Relaxed point defects in GaBO3 (R-3c)

Each is one defect in a periodic cell, named by the atoms that it adds and removes. Nearby atoms may have rearranged, and its site needn't be the most stable one. Unless it was free, the lattice is the bulk crystal's, which may come from another functional.

O in place of one Ga atom (B22Ga21O67, charge -5), loosely relaxed in r2SCAN:
110
Lattice="-2.2861 -1.3199 9.4656 -9.1444 2.6398 -4.7328 2.2861 -9.2391 -4.7328" pbc="T T T"
Ga -6.867 -3.986 -7.138
O -2.985 -7.765 -5.936
B -6.847 -6.561 -5.885
O -5.459 -6.576 -5.874
B -2.282 -6.577 -5.942
O -5.249 -3.794 -5.898
O -7.737 -2.653 -5.911
O -7.498 -5.345 -5.826
Ga -4.584 -5.267 -4.756
Ga -6.828 -1.285 -4.763
O -3.674 -3.974 -3.659
B -4.561 -7.896 -3.568
O -1.404 -7.845 -3.58
O -3.873 -6.703 -3.563
O 0.675 -6.672 -3.566
O -1.598 -5.138 -3.565
B -2.296 -3.945 -3.64
O -6.148 -2.789 -3.569
B -0.002 -7.897 -3.494
O -6.166 -5.154 -3.513
O -8.237 -3.963 -3.531
B -6.867 -3.97 -3.539
O -8.286 -1.294 -3.536
O -5.888 0.005 -3.547
O -8.352 1.116 -3.414
O 0.681 -8.987 -3.277
B -8.94 -0.072 -3.287
Ga -2.275 -6.575 -2.37
Ga -4.583 -2.614 -2.44
Ga -6.848 1.371 -2.397
Ga -6.897 -6.612 -2.331
O -3.023 -2.611 -1.523
O -0.921 -9.2 -1.183
O -2.99 -8.023 -1.206
O -5.237 -6.453 -1.194
O -0.666 -6.459 -1.203
O -7.786 -5.268 -1.169
B -4.563 -5.256 -1.196
O -3.19 -5.258 -1.204
B 0.028 -5.27 -1.178
O -5.281 -4.084 -1.197
O -0.649 -4.082 -1.167
O -7.545 -2.512 -1.176
B -6.862 -1.316 -1.16
O -5.491 -1.307 -1.194
B -2.179 -1.425 -1.064
O -2.986 -0.156 -1.147
O -7.543 -0.132 -1.123
O -9.822 1.517 -1.091
Ga -2.276 -3.774 -0.076
Ga -4.577 -7.903 -0.012
Ga -0.013 -7.947 -0.012
Ga -6.886 -3.98 -0.013
Ga -9.165 0.042 -0.002
Ga -4.51 0.015 -0.014
O -1.911 -1.94 0.232
O -1.606 -7.742 1.133
O -3.652 -6.562 1.148
B -2.268 -6.556 1.133
O -6.122 -5.381 1.145
O -1.601 -5.352 1.13
O 0.69 -9.343 1.188
O -6.138 -7.752 1.169
B -6.876 -6.567 1.203
O -8.468 -3.798 1.181
O -3.891 -3.773 1.153
B -9.158 -2.61 1.222
O -6.001 -2.64 1.164
B -4.622 -2.601 1.183
O -8.464 -1.421 1.239
O -6.155 0.157 1.164
O -8.207 1.341 1.167
O -8.186 -6.545 1.336
O -4.031 -1.386 1.273
O -1.014 -2.965 1.928
Ga -2.118 -1.408 2.096
Ga -4.549 -5.245 2.32
Ga -2.249 -9.337 2.42
Ga -0.041 -5.232 2.372
Ga -6.851 -1.277 2.362
O -0.718 -9.05 3.412
O -9.769 1.197 3.425
O -3.204 -7.899 3.528
B -0.039 -7.929 3.513
O -5.254 -6.704 3.513
O -2.952 -5.169 3.479
B -6.838 -3.945 3.526
O -5.468 -3.921 3.477
O -7.532 -2.756 3.529
O -2.944 -2.777 3.515
O -5.271 -1.16 3.54
B -9.143 0.046 3.543
B -4.553 0.026 3.54
O -0.676 -6.678 3.552
B -2.261 -3.966 3.606
O -9.805 -1.176 3.565
O -7.731 -0.017 3.583
O -0.917 -4.12 3.883
Ga -2.267 -6.596 4.715
Ga -4.508 -2.607 4.692
O -3.858 -4.132 5.7
O -3.664 -1.214 5.745
O -6.143 -2.484 5.817
O -1.594 -2.477 5.852
B -6.808 -1.293 5.882
B -2.296 -1.298 5.91
O -6.134 -0.094 5.928
O -1.389 -5.294 6.032
Ga -2.273 -3.901 7.113
O -3.256 -2.555 7.746

O in place of one Ga atom (B22Ga21O67, charge +2, atomic moments summing to 2.6 μB), loosely relaxed in r2SCAN:
110
Lattice="-2.2861 -1.3199 9.4656 -9.1444 2.6398 -4.7328 2.2861 -9.2391 -4.7328" pbc="T T T"
Ga -6.865 -3.952 -7.032
O -2.99 -7.792 -5.906
B -6.864 -6.606 -5.909
O -5.487 -6.589 -5.917
B -2.303 -6.599 -5.916
O -7.56 -5.415 -5.897
O -5.258 -3.821 -5.885
O -7.775 -2.624 -5.916
Ga -4.559 -5.272 -4.737
Ga -6.868 -1.326 -4.725
B -4.561 -7.918 -3.554
O -1.392 -7.899 -3.551
O -6.16 -5.135 -3.562
B -6.861 -3.95 -3.551
O -8.477 -1.204 -3.568
B -0.015 -7.896 -3.498
O -3.875 -6.723 -3.55
O 0.716 -6.744 -3.548
O -1.588 -5.161 -3.546
O -8.239 -3.973 -3.536
O -3.649 -3.952 -3.531
B -2.274 -3.967 -3.534
O -6.178 -2.76 -3.548
O -3.891 -1.19 -3.534
O -5.982 -0.018 -3.544
O -8.425 1.134 -3.451
O 0.556 -9.126 -3.399
Ga -6.809 -6.576 -2.45
Ga -9.139 -2.666 -2.364
Ga -4.58 -2.637 -2.378
Ga -2.304 -6.59 -2.34
Ga -6.852 1.311 -2.313
O -2.991 -8.048 -1.179
O -5.239 -6.462 -1.206
O -0.694 -6.455 -1.179
O -7.741 -5.373 -1.155
B -9.084 -5.347 -1.155
B -4.554 -5.267 -1.184
O -3.177 -5.255 -1.171
B -0.009 -5.262 -1.184
O -5.246 -4.077 -1.19
O -0.686 -4.053 -1.205
O -7.547 -2.552 -1.182
O -2.898 -2.445 -1.169
B -6.855 -1.353 -1.176
O -5.475 -1.341 -1.174
O -0.911 -1.109 -1.173
O -7.536 -0.161 -1.159
O -3.032 -0.043 -1.157
O -9.827 1.431 -1.167
O -0.931 -9.25 -1.136
B -2.389 -1.209 -1.114
Ga -4.591 -7.903 -0.023
Ga -0.013 -7.92 0
Ga -6.829 -3.975 -0.004
Ga -2.274 -3.954 0.017
Ga -9.125 -0.019 -0.005
Ga -4.622 0.004 0.03
O -8.218 1.317 1.147
O 0.677 -9.373 1.188
O -6.179 -7.826 1.185
O -1.618 -7.787 1.171
B -6.834 -6.631 1.202
O -3.676 -6.595 1.178
B -2.3 -6.588 1.176
O -6.155 -5.428 1.158
O -1.593 -5.406 1.191
O -8.421 -3.871 1.179
O -3.873 -3.833 1.186
B -9.104 -2.68 1.156
O -5.942 -2.653 1.183
B -0.023 -2.652 1.214
B -4.566 -2.643 1.187
O -1.39 -2.609 1.175
O -8.453 -1.471 1.194
O -3.886 -1.443 1.194
O -6.169 0.123 1.199
O -8.197 -6.544 1.282
Ga -2.398 -9.212 2.253
Ga -4.561 -5.276 2.382
Ga -6.838 -1.348 2.355
Ga -2.314 -1.361 2.451
O -9.651 1.202 3.435
O -0.782 -9.156 3.471
O -3.21 -7.927 3.523
O -5.267 -6.724 3.547
O -0.9 -3.99 3.541
O -9.891 -1.188 3.548
B -9.133 -0.049 3.524
O -0.683 -6.845 3.551
O -2.966 -5.185 3.557
B -6.857 -3.953 3.564
O -5.477 -3.958 3.559
B -2.278 -3.995 3.556
O -7.555 -2.764 3.556
O -2.973 -2.803 3.576
O -5.268 -1.202 3.56
O -7.76 -0.046 3.562
B -4.591 -0.003 3.566
Ga -2.3 -6.651 4.718
Ga -4.581 -2.65 4.742
O -1.34 -5.342 5.861
O -3.863 -4.091 5.939
O -1.599 -2.521 5.922
B -6.895 -1.335 5.901
O -3.679 -1.337 5.944
B -2.295 -1.325 5.914
O -6.225 -0.13 5.879
Ga -2.207 -4.059 6.974
O -2.573 -1.33 8.817

O in place of one Ga atom (B22Ga21O67, charge -2, atomic moments summing to 0.9 μB), loosely relaxed in r2SCAN:
110
Lattice="-2.2861 -1.3199 9.4656 -9.1444 2.6398 -4.7328 2.2861 -9.2391 -4.7328" pbc="T T T"
Ga -6.849 -3.998 -7.118
O -2.996 -7.77 -5.914
B -6.852 -6.585 -5.904
O -5.476 -6.6 -5.855
B -2.309 -6.578 -5.921
O -7.528 -5.382 -5.852
O -7.755 -2.625 -5.936
O -5.249 -3.806 -5.849
Ga -4.589 -5.273 -4.72
Ga -6.856 -1.306 -4.721
O -1.41 -7.868 -3.568
O 0.68 -6.715 -3.562
O -1.582 -5.146 -3.557
B -2.268 -3.957 -3.562
B -4.562 -7.905 -3.544
B -0.011 -7.919 -3.502
O -3.875 -6.71 -3.54
O -6.158 -5.151 -3.505
O -8.225 -3.967 -3.542
B -6.847 -3.965 -3.528
O -3.643 -3.949 -3.534
O -6.159 -2.77 -3.53
O -8.442 -1.271 -3.547
O -3.85 -1.199 -3.542
O -5.918 -0.02 -3.536
B -9.073 -0.031 -3.446
O 0.618 -9.072 -3.309
O -8.401 1.091 -3.328
Ga -2.284 -6.592 -2.366
Ga -9.132 -2.665 -2.353
Ga -4.56 -2.638 -2.355
Ga -6.861 1.343 -2.368
Ga -6.886 -6.621 -2.327
O -2.996 -8.031 -1.181
O -5.238 -6.46 -1.179
O -0.683 -6.444 -1.188
O -7.782 -5.291 -1.17
B -4.554 -5.275 -1.177
O -3.173 -5.262 -1.181
B 0.016 -5.258 -1.196
O -5.241 -4.083 -1.176
O -0.669 -4.052 -1.211
O -7.529 -2.538 -1.164
O -5.463 -1.333 -1.168
O -3.05 -0.077 -1.2
O -0.937 -9.216 -1.144
O -2.97 -2.502 -1.141
B -6.841 -1.344 -1.15
B -2.358 -1.259 -1.104
O -7.512 -0.158 -1.113
O -9.835 1.465 -1.139
O -1.054 -1.128 -0.298
Ga -4.611 -7.919 0.004
Ga 0.01 -7.914 0.001
Ga -6.857 -4.003 0.001
Ga -2.271 -3.949 0.016
Ga -9.109 0.028 -0.012
Ga -4.584 0.03 0.021
O 0.703 -9.367 1.146
O -1.607 -7.762 1.126
O -6.161 -7.783 1.186
B -6.886 -6.588 1.222
O -3.665 -6.584 1.174
B -2.291 -6.581 1.154
O -6.13 -5.397 1.171
O -1.595 -5.393 1.171
O -8.419 -3.831 1.192
O -3.88 -3.818 1.183
B -9.098 -2.652 1.16
O -1.346 -2.691 1.245
O -5.949 -2.632 1.192
B -4.574 -2.626 1.182
O -8.448 -1.443 1.195
O -3.882 -1.439 1.179
O -6.154 0.14 1.203
O -8.21 1.325 1.171
O -8.197 -6.557 1.353
Ga -2.273 -9.207 2.349
Ga -4.576 -5.27 2.354
Ga -6.857 -1.306 2.382
Ga -2.276 -1.291 2.398
O -0.741 -9.07 3.385
O -9.801 1.18 3.394
B -0.033 -7.959 3.518
O -3.225 -7.894 3.523
O -2.965 -5.148 3.531
B -2.273 -3.957 3.528
O -0.896 -3.956 3.541
O -2.969 -2.768 3.522
O -5.262 -1.183 3.549
B -9.161 0.035 3.522
O -5.275 -6.702 3.557
O -0.678 -6.705 3.557
B -6.849 -3.948 3.577
O -5.468 -3.944 3.553
O -7.537 -2.755 3.566
O -9.856 -1.188 3.552
O -7.759 -0.03 3.578
B -4.588 0.021 3.568
Ga -2.275 -6.641 4.696
Ga -4.555 -2.631 4.719
O -1.585 -2.522 5.831
O -3.648 -1.302 5.833
O -1.334 -5.312 5.861
O -3.851 -4.097 5.875
B -6.835 -1.326 5.922
B -2.265 -1.314 5.874
O -6.156 -0.127 5.914
Ga -2.166 -4.032 6.982
O -3.244 -2.557 7.78

O in place of one Ga atom (B22Ga21O67, charge -4, atomic moments summing to 0.9 μB), loosely relaxed in r2SCAN:
110
Lattice="-2.2861 -1.3199 9.4656 -9.1444 2.6398 -4.7328 2.2861 -9.2391 -4.7328" pbc="T T T"
Ga -6.858 -3.993 -7.132
O -2.989 -7.765 -5.937
B -6.841 -6.562 -5.872
O -5.461 -6.582 -5.856
B -2.294 -6.575 -5.941
O -5.257 -3.799 -5.877
O -7.744 -2.647 -5.908
O -7.506 -5.355 -5.822
Ga -4.583 -5.271 -4.743
Ga -6.881 -1.276 -4.731
B -4.544 -7.91 -3.557
O -1.402 -7.858 -3.575
O -3.866 -6.713 -3.557
O 0.681 -6.692 -3.563
O -1.599 -5.158 -3.58
O -3.677 -3.977 -3.623
B -2.299 -3.971 -3.631
O -6.177 -2.769 -3.554
B 0.002 -7.917 -3.493
O -6.165 -5.148 -3.508
O -8.237 -3.962 -3.525
B -6.865 -3.967 -3.532
O -8.428 -1.252 -3.526
O -5.918 -0.002 -3.544
O 0.662 -9.026 -3.277
B -9.085 -0.021 -3.308
O -8.422 1.124 -3.328
Ga -2.279 -6.576 -2.363
Ga -4.595 -2.63 -2.421
Ga -6.865 1.36 -2.386
Ga -6.886 -6.613 -2.319
O -3.081 -2.559 -1.389
O -0.924 -9.214 -1.174
O -2.988 -8.035 -1.194
O -5.226 -6.454 -1.189
O -0.664 -6.472 -1.2
O -7.779 -5.276 -1.162
B -4.54 -5.258 -1.188
B 0.023 -5.281 -1.197
O -3.17 -5.249 -1.204
O -5.27 -4.09 -1.195
O -0.657 -4.093 -1.227
O -7.533 -2.518 -1.166
B -2.238 -1.373 -1.155
O -5.486 -1.303 -1.188
O -2.991 -0.121 -1.182
B -6.856 -1.318 -1.147
O -7.535 -0.135 -1.107
O -9.822 1.508 -1.066
Ga -4.592 -7.905 -0.009
Ga -0.003 -7.925 0.011
Ga -6.858 -3.988 -0.006
Ga -2.192 -3.722 -0.021
O -1.485 -1.825 -0.039
Ga -9.135 0.032 0.022
Ga -4.509 0.02 -0.02
O -1.61 -7.745 1.129
B -2.272 -6.55 1.13
O -1.584 -5.361 1.133
O -3.845 -3.79 1.141
O 0.697 -9.345 1.181
O -6.151 -7.766 1.174
B -6.878 -6.573 1.213
O -3.653 -6.567 1.151
O -6.116 -5.388 1.157
O -8.439 -3.808 1.188
B -9.133 -2.629 1.204
O -5.937 -2.624 1.166
B -4.558 -2.614 1.157
O -8.452 -1.433 1.23
O -3.872 -1.432 1.181
O -6.132 0.141 1.18
O -8.192 1.329 1.183
O -8.187 -6.552 1.345
O -1.265 -2.866 1.784
Ga -4.545 -5.247 2.325
Ga -2.256 -9.279 2.394
Ga -0.023 -5.274 2.39
Ga -6.848 -1.3 2.37
Ga -2.202 -1.294 2.36
O -0.719 -9.063 3.403
O -9.78 1.192 3.419
O -3.213 -7.894 3.52
B -0.031 -7.948 3.524
O -5.262 -6.699 3.52
O -2.943 -5.156 3.484
B -6.852 -3.945 3.542
O -5.476 -3.928 3.494
O -7.547 -2.756 3.545
O -5.252 -1.181 3.517
B -9.151 0.043 3.538
B -4.569 0.017 3.545
O -0.671 -6.694 3.567
B -2.255 -3.954 3.577
O -2.965 -2.773 3.567
O -9.839 -1.174 3.57
O -7.742 -0.029 3.581
O -0.888 -4.061 3.769
Ga -2.27 -6.615 4.708
Ga -4.538 -2.631 4.717
O -3.872 -4.148 5.737
O -3.658 -1.225 5.749
O -6.157 -2.494 5.845
O -1.585 -2.488 5.845
B -6.833 -1.302 5.89
B -2.281 -1.298 5.896
O -6.15 -0.107 5.912
O -1.366 -5.3 5.968
Ga -2.25 -3.949 7.066
O -3.304 -2.549 7.601

O in place of one B atom (B21Ga22O67, charge +1), relaxed in r2SCAN:
110
Lattice="-2.2861 -1.3199 9.4656 -9.1444 2.6398 -4.7328 2.2861 -9.2391 -4.7328" pbc="T T T"
Ga -6.819 -3.909 -7.179
O -6.854 -6.598 -6.333
O -3.015 -7.781 -5.93
O -5.481 -6.669 -5.888
B -2.319 -6.587 -5.916
O -7.483 -5.373 -5.885
O -5.251 -3.837 -5.92
O -7.749 -2.679 -5.932
Ga -6.854 -1.342 -4.751
Ga -4.561 -5.205 -4.656
O -1.381 -7.914 -3.559
B -0.004 -7.908 -3.558
O -3.886 -6.713 -3.558
O 0.69 -6.719 -3.56
O -8.24 -3.971 -3.56
O -6.17 -2.773 -3.554
O -8.455 -1.202 -3.561
O -3.867 -1.2 -3.556
O -5.934 -0.027 -3.582
O -8.457 1.18 -3.551
O 0.682 -9.104 -3.549
B -4.569 -7.909 -3.549
O -6.166 -5.151 -3.543
O -1.592 -5.148 -3.548
B -6.862 -3.963 -3.55
O -3.643 -3.934 -3.524
B -2.264 -3.948 -3.537
Ga -6.856 -6.601 -2.365
Ga -2.277 -6.603 -2.367
Ga -4.573 -2.627 -2.356
Ga -6.826 1.255 -2.45
O -0.9 -9.233 -1.189
O -2.97 -8.043 -1.183
O -5.257 -6.474 -1.187
O -0.665 -6.511 -1.171
O -7.771 -5.281 -1.188
B -4.564 -5.284 -1.184
O -3.186 -5.288 -1.185
B 0.014 -5.31 -1.184
O -5.25 -4.089 -1.187
O -0.673 -4.117 -1.186
O -7.55 -2.514 -1.19
O -2.969 -2.516 -1.184
B -6.866 -1.321 -1.192
O -5.489 -1.311 -1.195
B -2.285 -1.322 -1.186
O -0.907 -1.321 -1.184
O -7.556 -0.124 -1.192
O -2.981 -0.13 -1.181
O -9.896 1.48 -1.154
Ga -4.568 -7.92 -0.01
Ga -6.842 -3.966 -0.022
Ga -2.283 -3.972 -0.007
Ga -4.591 0.015 -0.017
Ga -0.068 -7.949 0.076
Ga -9.092 -0.03 0.07
O 0.687 -9.363 1.193
O -6.166 -7.801 1.176
O -1.628 -7.794 1.211
O -8.225 -6.6 1.184
B -6.846 -6.603 1.179
O -3.678 -6.591 1.19
B -2.305 -6.592 1.2
O -6.165 -5.408 1.178
O -1.599 -5.41 1.187
O -8.441 -3.823 1.152
O -3.882 -3.827 1.179
B -0.003 -2.653 1.173
B -9.137 -2.636 1.174
O -5.959 -2.646 1.174
B -4.587 -2.647 1.163
O -1.381 -2.643 1.172
O -8.437 -1.453 1.2
O -3.911 -1.443 1.151
O -6.169 0.137 1.18
O -8.232 1.324 1.188
Ga -2.355 -1.318 2.282
Ga -2.305 -9.245 2.385
Ga -4.572 -5.268 2.365
Ga -0.001 -5.275 2.366
Ga -6.837 -1.319 2.375
B -0.004 -7.917 3.546
O -0.693 -6.723 3.543
O -2.961 -5.127 3.546
B -6.844 -3.96 3.547
B -2.269 -3.934 3.549
O -7.54 -2.774 3.538
O -2.951 -2.734 3.539
O -9.829 -1.202 3.547
O -5.248 -1.192 3.545
B -9.14 -0.006 3.547
O -7.763 -0.004 3.546
B -4.567 0.005 3.547
O -9.831 1.187 3.549
O -0.697 -9.108 3.555
O -3.228 -7.911 3.551
O -5.302 -6.719 3.563
O -5.467 -3.956 3.554
O -0.89 -3.922 3.56
Ga -2.293 -6.59 4.719
Ga -4.555 -2.632 4.736
O -1.365 -5.279 5.912
O -3.86 -4.079 5.917
O -1.583 -2.508 5.91
B -6.84 -1.331 5.896
O -3.658 -1.315 5.919
B -2.282 -1.321 5.922
O -6.171 -0.131 5.913
Ga -2.278 -3.966 7.104
Ga -2.284 -1.32 9.455

O in place of one B atom (B21Ga22O67, charge -1), loosely relaxed in r2SCAN:
110
Lattice="-2.2861 -1.3199 9.4656 -9.1444 2.6398 -4.7328 2.2861 -9.2391 -4.7328" pbc="T T T"
Ga -6.858 -6.602 -9.435
Ga -6.847 -3.945 -7.123
O -2.929 -7.801 -5.922
O -6.857 -6.552 -5.917
B -2.255 -6.602 -5.921
O -5.179 -6.541 -5.942
O -7.651 -5.169 -5.905
O -5.265 -3.817 -5.915
O -7.779 -2.597 -5.918
Ga -4.558 -5.269 -4.712
Ga -6.87 -1.313 -4.725
B -4.565 -7.911 -3.555
O 0.69 -6.717 -3.578
O -6.172 -2.759 -3.553
O -3.886 -1.193 -3.553
O 0.687 -9.107 -3.547
O -1.372 -7.915 -3.54
B 0.008 -7.914 -3.545
O -3.866 -6.726 -3.513
O -1.593 -5.153 -3.543
O -6.17 -5.14 -3.545
B -6.864 -3.955 -3.55
O -3.66 -3.957 -3.545
B -2.281 -3.963 -3.546
O -8.24 -3.949 -3.516
O -8.461 -1.192 -3.534
O -5.947 0.005 -3.55
O -8.464 1.188 -3.543
Ga -6.859 -6.606 -2.399
Ga -2.281 -6.6 -2.359
Ga -4.577 -2.632 -2.365
Ga -6.86 1.331 -2.373
O -0.915 -9.235 -1.183
O -2.977 -8.047 -1.178
O -5.264 -6.465 -1.193
O -0.708 -6.445 -1.176
B -9.137 -5.292 -1.185
O -7.76 -5.286 -1.184
B -4.576 -5.276 -1.188
O -3.2 -5.274 -1.181
B -0.008 -5.261 -1.184
O -5.262 -4.081 -1.185
O -0.702 -4.07 -1.188
O -7.543 -2.507 -1.173
O -2.979 -2.512 -1.189
B -6.857 -1.311 -1.179
O -5.478 -1.317 -1.183
B -2.285 -1.323 -1.181
O -0.912 -1.318 -1.176
O -7.542 -0.123 -1.183
O -2.973 -0.131 -1.185
Ga -4.573 -7.916 -0.014
Ga -0.001 -7.923 0.018
Ga -6.858 -3.96 -0.008
Ga -2.29 -3.965 -0.001
Ga -9.159 0.003 -0.003
Ga -4.565 0.009 0.004
O -6.155 -7.79 1.139
O -1.389 -2.656 1.141
O 0.683 -9.375 1.184
O -1.597 -7.795 1.184
O -8.227 -6.592 1.174
B -6.852 -6.604 1.18
O -3.663 -6.605 1.173
B -2.288 -6.603 1.18
O -6.168 -5.403 1.189
O -1.603 -5.412 1.182
O -8.453 -3.821 1.177
O -3.895 -3.84 1.175
B -9.151 -2.632 1.18
O -5.954 -2.639 1.183
B -4.577 -2.644 1.182
B -0.014 -2.64 1.192
O -3.887 -1.452 1.181
O -8.46 -1.441 1.182
O -6.164 0.128 1.176
O -8.225 1.324 1.173
Ga -2.276 -9.25 2.362
Ga -4.574 -5.288 2.367
Ga -0.004 -5.282 2.374
Ga -6.86 -1.312 2.363
Ga -2.291 -1.334 2.359
O -0.679 -9.125 3.545
O -3.162 -7.932 3.539
O -0.679 -6.74 3.55
O -2.989 -5.192 3.547
B -6.866 -3.952 3.548
O -5.49 -3.959 3.549
B -2.305 -3.996 3.549
O -7.551 -2.754 3.547
O -3.028 -2.829 3.539
O -5.263 -1.192 3.543
B -9.147 0.007 3.549
O -7.768 0.003 3.539
O -9.833 1.196 3.549
O -5.202 -6.718 3.557
O -0.931 -4.026 3.557
O -0.888 -1.48 3.563
O -9.833 -1.187 3.561
B -4.571 0 3.551
Ga -2.28 -6.608 4.724
Ga -4.573 -2.649 4.726
O -1.381 -5.282 5.92
O -3.886 -4.09 5.919
B -6.856 -1.317 5.913
O -3.665 -1.327 5.902
B -2.283 -1.333 5.91
O -6.162 -0.13 5.905
O -1.606 -2.528 5.964
Ga -2.29 -3.954 7.109

O in place of one B atom (B21Ga22O67, charge -3), loosely relaxed in r2SCAN:
110
Lattice="-2.2861 -1.3199 9.4656 -9.1444 2.6398 -4.7328 2.2861 -9.2391 -4.7328" pbc="T T T"
Ga -6.852 -4.192 -7.023
O -6.547 -5.912 -6.108
O -5.198 -6.48 -5.962
O -2.951 -7.786 -5.875
B -2.257 -6.6 -5.909
O -5.233 -3.786 -5.859
O -7.81 -2.649 -5.874
Ga -4.54 -5.247 -4.703
Ga -6.877 -1.335 -4.737
O 0.808 -6.72 -3.71
O -8.233 -3.992 -3.595
B -6.859 -3.972 -3.558
O -3.89 -1.208 -3.551
O -8.439 1.168 -3.58
B -4.556 -7.906 -3.547
O -3.862 -6.717 -3.507
O -1.585 -5.152 -3.518
O -6.145 -5.141 -3.527
B -2.267 -3.965 -3.529
O -3.648 -3.95 -3.522
O -6.18 -2.768 -3.535
O -8.45 -1.208 -3.517
O -5.95 -0.01 -3.543
O -1.316 -7.899 -3.379
B 0.159 -7.903 -3.146
Ga -6.868 -6.615 -2.427
Ga -9.14 -2.662 -2.361
Ga -6.905 1.328 -2.356
Ga -2.278 -6.602 -2.332
Ga -4.584 -2.626 -2.341
O 0.679 -7.801 -1.774
O -3.01 -8.076 -1.157
O -5.279 -6.466 -1.183
B -9.126 -5.303 -1.223
O -7.747 -5.274 -1.238
B -4.601 -5.271 -1.175
O -3.232 -5.259 -1.173
O -5.282 -4.077 -1.168
O -0.682 -4.005 -1.178
O -7.523 -2.509 -1.184
O -2.982 -2.51 -1.174
B -6.824 -1.314 -1.17
O -5.449 -1.314 -1.161
B -2.285 -1.32 -1.177
O -0.915 -1.32 -1.201
O -7.511 -0.131 -1.179
O -2.983 -0.133 -1.203
B -0.044 -5.231 -1.133
O -0.895 -6.291 -1.007
Ga -0.056 -7.958 -0.079
Ga -9.179 0.034 -0.061
Ga -4.57 -7.927 -0.008
Ga -6.884 -3.968 0.013
Ga -2.286 -3.965 0.008
Ga -0.038 -0.005 0.02
Ga -4.469 0.07 0.094
O -8.165 -6.591 0.995
O 0.684 -9.374 1.122
O -6.123 -7.813 1.145
B -6.819 -6.621 1.121
O -1.375 -2.677 1.131
O -1.614 0.053 1.09
O -1.605 -7.796 1.181
O -3.663 -6.605 1.174
B -2.287 -6.602 1.195
O -6.142 -5.414 1.193
O -8.427 -3.838 1.198
O -3.891 -3.834 1.184
B -9.133 -2.661 1.191
B -0.009 -2.651 1.202
O -5.945 -2.637 1.184
B -4.563 -2.627 1.198
O -8.459 -1.447 1.168
O -3.87 -1.448 1.217
O -6.145 0.14 1.188
O -8.21 1.326 1.177
O -1.629 -5.397 1.251
Ga -6.887 -1.319 2.333
Ga -2.27 -9.252 2.369
Ga -4.558 -5.284 2.38
Ga -2.165 -1.297 2.421
O -0.651 -9.139 3.463
O -3.171 -7.949 3.531
O -0.661 -6.75 3.513
O -5.479 -3.942 3.545
O -0.771 -1.469 3.517
O -9.822 -1.196 3.549
B -9.146 0.003 3.536
O -7.77 -0.001 3.536
O -9.834 1.184 3.513
O -5.184 -6.705 3.575
O -2.992 -5.224 3.583
O -0.926 -4.08 3.57
B -2.296 -4.029 3.57
B -6.856 -3.928 3.56
O -3.017 -2.864 3.562
O -7.56 -2.746 3.553
O -5.351 -1.232 3.552
B -4.642 -0.056 3.57
O -3.301 -0.131 3.645
Ga -4.558 -2.653 4.721
Ga -2.249 -6.665 4.75
O -1.365 -5.295 5.937
O -3.882 -4.089 5.927
B -6.862 -1.331 5.923
O -3.67 -1.346 5.92
B -2.286 -1.331 5.887
O -6.165 -0.146 5.92
O -1.605 -2.522 5.959
Ga -2.271 -3.95 7.091
